Relaxed structures: Fm-3m LiBr(110) on I-42d CuGaS2(101)

3 cells of LiBr(110) on 2 of CuGaS2(101), with [001] along [010]; the film is strained by +1.6% and −2.5% in the plane and +0.6% along its normal. The learned potential PET-MAD placed the film on the substrate, for up to three pairs of terminations. DFT then relaxed up to 6 Å on each side of the interface, with the rest of the substrate held and the rest of the film rigid, and the same atoms of each slab alone.

The interface (30 Br, 20 Cu, 20 Ga, 30 Li and 40 S atoms), relaxed in r2SCAN+rVV10:
140
Lattice="5.3055 0 0 0 11.7306 0 0 0 56" pbc="T T F"
S 3.659 1.563 6.822
S 1.006 7.428 6.822
Cu 5.232 0.267 7.376
Cu 2.58 6.132 7.376
Cu 5.001 2.854 8.029
Cu 2.348 8.719 8.029
S 4.074 4.95 8.328
S 1.421 10.816 8.328
Ga 2.738 0.956 8.78
Ga 0.085 6.821 8.78
S 1.361 2.685 9.485
S 4.013 8.55 9.485
Ga 2.645 4.486 10.074
Ga 5.298 10.351 10.074
S 3.971 0.38 10.659
S 1.318 6.245 10.659
Cu 0.001 2.138 11.236
Cu 2.654 8.004 11.236
S 3.982 3.899 11.835
S 1.329 9.764 11.835
Cu 0 5.665 12.427
Cu 2.653 11.53 12.427
S 1.326 1.565 13.016
S 3.979 7.43 13.016
Ga 2.653 3.332 13.61
Ga 0 9.197 13.61
S 1.324 5.098 14.201
S 3.977 10.964 14.201
Ga 0 0.999 14.793
Ga 2.653 6.865 14.793
S 3.979 2.767 15.387
S 1.326 8.632 15.387
Cu 0 4.532 15.976
Cu 2.653 10.397 15.976
S 1.329 0.433 16.567
S 3.982 6.298 16.567
Cu 2.653 2.199 17.159
Cu 0 8.065 17.159
S 1.326 3.964 17.748
S 3.979 9.83 17.748
Ga 2.653 5.732 18.342
Ga 0 11.597 18.342
S 3.977 1.633 18.933
S 1.324 7.498 18.933
Ga 0 3.399 19.525
Ga 2.653 9.264 19.525
S 3.979 5.166 20.118
S 1.326 11.032 20.118
Cu 2.653 1.066 20.708
Cu 0 6.931 20.708
S 1.329 2.832 21.299
S 3.982 8.698 21.299
Cu 2.653 4.599 21.891
Cu 0 10.464 21.891
S 3.979 0.499 22.48
S 1.326 6.364 22.48
Ga 0 2.266 23.074
Ga 2.653 8.131 23.074
S 3.977 4.032 23.665
S 1.324 9.898 23.665
Ga 5.296 5.806 24.242
Ga 2.662 11.661 24.271
S 1.316 1.689 24.852
S 3.976 7.562 24.872
Cu 2.615 3.473 25.399
Cu 0.011 9.327 25.452
S 1.34 5.264 26.001
S 3.979 11.082 26.061
Cu 0.004 1.123 26.648
Cu 2.714 6.96 26.701
S 3.982 2.928 27.129
S 1.387 8.762 27.2
Ga 0.022 4.692 27.755
Ga 2.644 10.592 27.865
S 1.266 0.549 28.449
S 3.988 6.402 28.539
Ga 2.484 2.4 28.775
Ga 5.266 8.252 28.841
S 1.358 4.214 29.511
S 3.934 9.885 29.633
Br 3.942 2.093 30.667
Li 4.371 4.601 30.652
Br 0.999 7.575 31.115
Li 3.5 8.09 31.34
Li 3.966 11.468 31.671
Br 1.271 11.354 31.947
Br 3.842 5.381 33.128
Br 3.828 9.226 33.65
Li 1.162 9.512 33.588
Li 1.197 5.417 33.706
Li 1.266 1.22 33.839
Br 3.905 1.375 33.971
Br 1.223 3.481 35.51
Br 1.202 7.269 35.502
Li 3.857 7.381 35.517
Li 3.874 3.305 35.601
Li 3.862 11.198 35.621
Br 1.212 11.139 35.757
Li 1.212 1.416 37.559
Br 3.865 1.416 37.559
Li 1.212 5.327 37.559
Br 3.865 5.327 37.559
Li 1.212 9.237 37.559
Br 3.865 9.237 37.559
Br 1.212 3.371 39.495
Li 3.865 3.371 39.495
Br 1.212 7.282 39.495
Li 3.865 7.282 39.495
Br 1.212 11.192 39.495
Li 3.865 11.192 39.495
Li 1.212 1.416 41.431
Br 3.865 1.416 41.431
Li 1.212 5.327 41.431
Br 3.865 5.327 41.431
Li 1.212 9.237 41.431
Br 3.865 9.237 41.431
Br 1.212 3.371 43.366
Li 3.865 3.371 43.366
Br 1.212 7.282 43.366
Li 3.865 7.282 43.366
Br 1.212 11.192 43.366
Li 3.865 11.192 43.366
Li 1.213 1.423 45.193
Li 1.213 5.333 45.193
Li 1.213 9.243 45.193
Br 3.868 1.413 45.279
Br 3.868 5.323 45.279
Br 3.868 9.233 45.279
Br 1.21 3.374 47.173
Br 1.21 7.284 47.173
Br 1.21 11.194 47.173
Li 3.864 3.38 47.423
Li 3.864 7.29 47.423
Li 3.864 11.2 47.423
Li 1.21 1.419 48.787
Li 1.21 5.33 48.787
Li 1.21 9.24 48.787
Br 3.864 1.419 49.188
Br 3.864 5.329 49.188
Br 3.864 9.24 49.188

The strained slab of Fm-3m LiBr(110) alone (30 Br and 30 Li atoms), relaxed in r2SCAN+rVV10:
60
Lattice="5.3055 0 0 0 11.7306 0 0 0 30.72" pbc="T T F"
Br 1.218 3.434 6.636
Br 1.218 7.345 6.636
Br 1.218 11.255 6.636
Li 3.868 3.437 7.035
Li 3.868 7.347 7.035
Li 3.868 11.258 7.035
Li 1.213 1.482 8.4
Li 1.213 5.393 8.4
Li 1.213 9.303 8.4
Br 3.866 1.482 8.651
Br 3.866 5.392 8.651
Br 3.866 9.302 8.651
Br 1.21 3.434 10.542
Br 1.21 7.345 10.542
Br 1.21 11.255 10.542
Li 3.864 3.441 10.625
Li 3.864 7.352 10.625
Li 3.864 11.262 10.625
Li 1.215 1.482 12.456
Br 3.868 1.482 12.456
Li 1.215 5.392 12.456
Br 3.868 5.392 12.456
Li 1.215 9.302 12.456
Br 3.868 9.302 12.456
Br 1.215 3.437 14.391
Li 3.868 3.437 14.391
Br 1.215 7.347 14.391
Li 3.868 7.347 14.391
Br 1.215 11.257 14.391
Li 3.868 11.257 14.391
Li 1.215 1.482 16.327
Br 3.868 1.482 16.327
Li 1.215 5.392 16.327
Br 3.868 5.392 16.327
Li 1.215 9.302 16.327
Br 3.868 9.302 16.327
Br 1.215 3.437 18.262
Li 3.868 3.437 18.262
Br 1.215 7.347 18.262
Li 3.868 7.347 18.262
Br 1.215 11.257 18.262
Li 3.868 11.257 18.262
Li 1.216 1.488 20.089
Li 1.216 5.398 20.089
Li 1.216 9.309 20.089
Br 3.871 1.478 20.175
Br 3.871 5.388 20.175
Br 3.871 9.299 20.175
Br 1.213 3.439 22.069
Br 1.213 7.349 22.069
Br 1.213 11.26 22.069
Li 3.867 3.445 22.319
Li 3.867 7.356 22.319
Li 3.867 11.266 22.319
Li 1.213 1.485 23.683
Li 1.213 5.395 23.683
Li 1.213 9.305 23.683
Br 3.867 1.485 24.085
Br 3.867 5.395 24.085
Br 3.867 9.305 24.085

The interface (30 Br, 20 Cu, 20 Ga, 30 Li and 40 S atoms), relaxed in r2SCAN+rVV10:
140
Lattice="5.3055 0 0 0 11.7306 0 0 0 56" pbc="T T F"
S 3.98 5.031 6.888
S 1.327 10.896 6.888
S 1.266 2.735 7.875
S 3.919 8.601 7.875
Ga 2.272 0.771 8.013
Ga 4.925 6.636 8.013
Ga 2.645 4.394 8.567
Ga 5.298 10.259 8.567
S 4.054 0.371 9.296
S 1.401 6.236 9.296
Cu 0.099 2.175 9.756
Cu 2.752 8.04 9.756
S 3.967 3.873 10.398
S 1.314 9.738 10.398
Cu 5.272 5.646 10.979
Cu 2.62 11.511 10.979
S 1.327 1.569 11.59
S 3.98 7.435 11.59
Ga 2.653 3.332 12.18
Ga 0 9.197 12.18
S 1.324 5.098 12.771
S 3.977 10.964 12.771
Ga 0 0.999 13.363
Ga 2.653 6.865 13.363
S 3.979 2.767 13.956
S 1.326 8.632 13.956
Cu 0 4.532 14.546
Cu 2.653 10.397 14.546
S 1.329 0.433 15.137
S 3.982 6.298 15.137
Cu 2.653 2.199 15.729
Cu 0 8.065 15.729
S 1.326 3.964 16.318
S 3.979 9.83 16.318
Ga 2.653 5.732 16.911
Ga 0 11.597 16.911
S 3.977 1.633 17.503
S 1.324 7.498 17.503
Ga 0 3.399 18.095
Ga 2.653 9.264 18.095
S 3.979 5.166 18.688
S 1.326 11.032 18.688
Cu 2.653 1.066 19.277
Cu 0 6.931 19.277
S 1.329 2.832 19.869
S 3.982 8.698 19.869
Cu 2.653 4.599 20.46
Cu 0 10.464 20.46
S 3.979 0.499 21.05
S 1.326 6.364 21.05
Ga 0 2.266 21.643
Ga 2.653 8.131 21.643
S 3.977 4.032 22.235
S 1.324 9.898 22.235
Ga 0 5.798 22.826
Ga 2.653 11.664 22.826
S 1.326 1.701 23.42
S 3.979 7.566 23.42
Cu 2.653 3.466 24.009
Cu 0 9.331 24.009
S 1.319 5.223 24.602
S 4 11.107 24.588
Cu 0.02 1.141 25.214
Cu 2.634 6.987 25.173
S 4.003 2.901 25.791
S 1.315 8.766 25.754
Ga 2.637 10.528 26.331
Ga 0.024 4.644 26.408
S 1.424 0.617 26.94
S 3.955 6.419 26.936
Ga 5.268 8.206 27.521
Ga 2.827 2.325 27.681
S 3.96 10.005 28.122
S 1.443 4.13 28.164
Cu 5.12 0.212 28.356
Cu 2.32 6.218 28.42
S 0.915 7.613 29.418
Cu 2.401 9.209 29.43
S 3.899 1.613 29.543
Cu 0.378 2.82 29.537
Br 2.03 10.534 31.556
Li 5.082 6.717 31.687
Br 1.632 2.768 31.758
Li 4.251 2.696 31.944
Li 4.668 10.558 31.918
Br 2.374 6.45 31.954
Li 2.138 8.492 33.537
Br 4.553 0.718 33.613
Li 1.89 0.783 33.582
Br 4.79 8.59 33.574
Li 1.999 4.663 33.718
Br 4.671 4.606 33.769
Br 2.016 10.513 35.54
Br 2.008 2.654 35.602
Li 4.665 6.571 35.619
Li 4.669 2.734 35.659
Br 2.019 6.626 35.655
Li 4.669 10.496 35.657
Li 2.015 0.736 37.532
Br 4.668 0.736 37.532
Li 2.015 4.646 37.532
Br 4.668 4.646 37.532
Li 2.015 8.556 37.532
Br 4.668 8.556 37.532
Br 2.015 2.691 39.467
Li 4.668 2.691 39.467
Br 2.015 6.601 39.467
Li 4.668 6.601 39.467
Br 2.015 10.511 39.467
Li 4.668 10.511 39.467
Li 2.015 0.736 41.403
Br 4.668 0.736 41.403
Li 2.015 4.646 41.403
Br 4.668 4.646 41.403
Li 2.015 8.556 41.403
Br 4.668 8.556 41.403
Br 2.015 2.691 43.338
Li 4.668 2.691 43.338
Br 2.015 6.601 43.338
Li 4.668 6.601 43.338
Br 2.015 10.511 43.338
Li 4.668 10.511 43.338
Li 2.016 0.742 45.165
Li 2.016 4.652 45.165
Li 2.016 8.562 45.165
Br 4.671 0.732 45.251
Br 4.671 4.642 45.251
Br 4.671 8.553 45.251
Br 2.013 2.693 47.145
Br 2.013 6.603 47.145
Br 2.013 10.514 47.145
Li 4.667 2.699 47.395
Li 4.667 6.61 47.395
Li 4.667 10.52 47.395
Li 2.013 0.739 48.759
Li 2.013 4.649 48.759
Li 2.013 8.559 48.759
Br 4.667 0.739 49.161
Br 4.667 4.649 49.161
Br 4.667 8.559 49.161
